Relaxed structures: P6/mmm VB2(10-11) on P63/mmc AlTi4N3(0001)

4 cells of VB2(10-11) on 6 of AlTi4N3(0001), with [1-210] along [11-20]; the film is strained by −0.2% and −2.5% in the plane and +0.7% along its normal. The learned potential PET-MAD placed the film on the substrate, for up to three pairs of terminations. DFT then relaxed up to 6 Å on each side of the interface, with the rest of the substrate held and the rest of the film rigid, and the same atoms of each slab alone.

The strained slab of P6/mmm VB2(10-11) alone (48 B and 24 V atoms), relaxed in r2SCAN+rVV10:
72
Lattice="2.9785 0 0 0 15.4766 0 0 0 24" pbc="T T F"
B 1.489 2.73 6.776
B 2.978 6.599 6.776
B 1.489 10.468 6.776
B 2.978 14.337 6.776
B 2.978 2.111 7.148
B 1.489 5.98 7.148
B 2.978 9.849 7.148
B 1.489 13.718 7.148
V 1.489 0.461 7.2
V 2.978 4.33 7.2
V 1.489 8.199 7.2
V 2.978 12.068 7.2
B 2.978 1.093 8.691
B 1.489 4.962 8.691
B 2.978 8.831 8.691
B 1.489 12.7 8.691
V 1.489 2.742 9.07
V 2.978 6.611 9.07
V 1.489 10.48 9.07
V 2.978 14.349 9.07
B 1.489 0.528 9.371
B 2.978 4.398 9.371
B 1.489 8.267 9.371
B 2.978 12.136 9.371
B 2.978 3.295 10.682
B 1.489 7.164 10.682
B 2.978 11.033 10.682
B 1.489 14.902 10.682
V 2.978 1.085 11.024
V 1.489 4.955 11.024
V 2.978 8.824 11.024
V 1.489 12.693 11.024
B 1.489 2.743 11.337
B 0 6.612 11.337
B 1.489 10.482 11.337
B 0 14.351 11.337
B 1.488 1.646 12.654
B 2.978 5.515 12.654
B 1.488 9.384 12.654
B 2.978 13.254 12.654
V 2.978 3.308 12.982
V 1.488 7.177 12.982
V 2.978 11.046 12.982
V 1.488 14.915 12.982
B 2.978 1.105 13.304
B 1.488 4.974 13.304
B 2.978 8.843 13.304
B 1.488 12.713 13.304
B 2.977 0.013 14.623
B 1.487 3.883 14.623
B 2.977 7.752 14.623
B 1.487 11.621 14.623
V 1.488 1.672 14.912
V 2.977 5.541 14.912
V 1.488 9.41 14.912
V 2.977 13.28 14.912
B 2.976 3.327 15.286
B 1.487 7.196 15.286
B 2.977 11.065 15.286
B 1.487 14.934 15.286
V 2.976 0.091 16.791
B 2.975 2.3 16.799
V 1.487 3.961 16.791
B 1.486 6.17 16.799
V 2.976 7.83 16.791
B 2.975 10.039 16.799
V 1.487 11.699 16.791
B 1.486 13.908 16.799
B 1.487 1.679 17.228
B 2.976 5.548 17.228
B 1.487 9.417 17.228
B 2.976 13.286 17.228
